Relaxed crystal structures

Sc5Si6 (Cmmm), relaxed in r2SCAN+rVV10:
{"group": "Cmmm", "cell": {"a": 3.698, "b": 26.733, "c": 3.929}, "sites": [["Sc", "2a", 0, 0, 0], ["Sc", "4i", 0, 0.3841, 0], ["Sc", "4j", 0, 0.1988, 0.5], ["Si", "4i", 0, 0.2795, 0], ["Si", "4j", 0, 0.0972, 0.5], ["Si", "4j", 0, 0.4577, 0.5]]}

Sc2HfN3 (P-3m1), relaxed in r2SCAN+rVV10:
{"group": "P-3m1", "cell": {"a": 3.178, "c": 7.792}, "sites": [["Sc", "2d", "1/3", "2/3", 0.3372], ["Hf", "1a", 0, 0, 0], ["N", "1b", 0, 0, 0.5], ["N", "2d", "1/3", "2/3", 0.837]]}

Sc2HfN3 (C2/m), relaxed in r2SCAN+rVV10:
{"group": "C2/m", "cell": {"a": 5.505, "b": 9.533, "c": 5.503, "beta": 109.45}, "sites": [["Hf", "4g", 0, 0.3332, 0], ["Sc", "2a", 0, 0, 0], ["Sc", "2d", 0, 0.5, 0.5], ["Sc", "4h", 0, 0.1654, 0.5], ["N", "4i", 0.2547, 0, 0.7541], ["N", "8j", 0.2504, 0.1683, 0.2459]]}

Sc6CoCu5 (Immm), relaxed in r2SCAN+rVV10:
{"group": "Immm", "cell": {"a": 4.554, "b": 6.392, "c": 13.659}, "sites": [["Sc", "4g", 0, 0.2451, 0], ["Sc", "8l", 0, 0.2528, 0.3351], ["Co", "2b", 0, 0.5, 0.5], ["Cu", "2c", 0.5, 0.5, 0], ["Cu", "4i", 0, 0, 0.1648], ["Cu", "4j", 0.5, 0, 0.3342]]}

Sc2ZnN (Cmcm), relaxed in r2SCAN+rVV10:
{"group": "Cmcm", "cell": {"a": 3.171, "b": 16.96, "c": 4.439}, "sites": [["Sc", "4c", 0, 0.1073, 0.25], ["Sc", "4c", 0, 0.2905, 0.25], ["Zn", "4c", 0, 0.4604, 0.25], ["N", "4c", 0, 0.7006, 0.25]]}

Sc2ZnN (P63/mmc), relaxed in r2SCAN+rVV10:
{"group": "P6_3/mmc", "cell": {"a": 3.198, "c": 14.116}, "sites": [["Sc", "4f", "1/3", "2/3", 0.0882], ["Zn", "2d", "1/3", "2/3", 0.75], ["N", "2a", 0, 0, 0]]}

Sc2N (P-3m1), no spin, relaxed in r2SCAN+rVV10:
{"group": "P-3m1", "cell": {"a": 3.219, "c": 5.374}, "sites": [["Sc", "2d", "1/3", "2/3", 0.2267], ["N", "1a", 0, 0, 0]]}

Sc3Ge (P42/n), relaxed in r2SCAN+rVV10:
{"group": "P4_2/n", "origin": 2, "cell": {"a": 11.09, "c": 5.653}, "sites": [["Sc", "8g", 0.0352, 0.5826, 0.2304], ["Sc", "8g", 0.1105, 0.2118, 0.0299], ["Sc", "8g", 0.136, 0.6654, 0.7167], ["Ge", "8g", 0.0491, 0.2016, 0.5332]]}
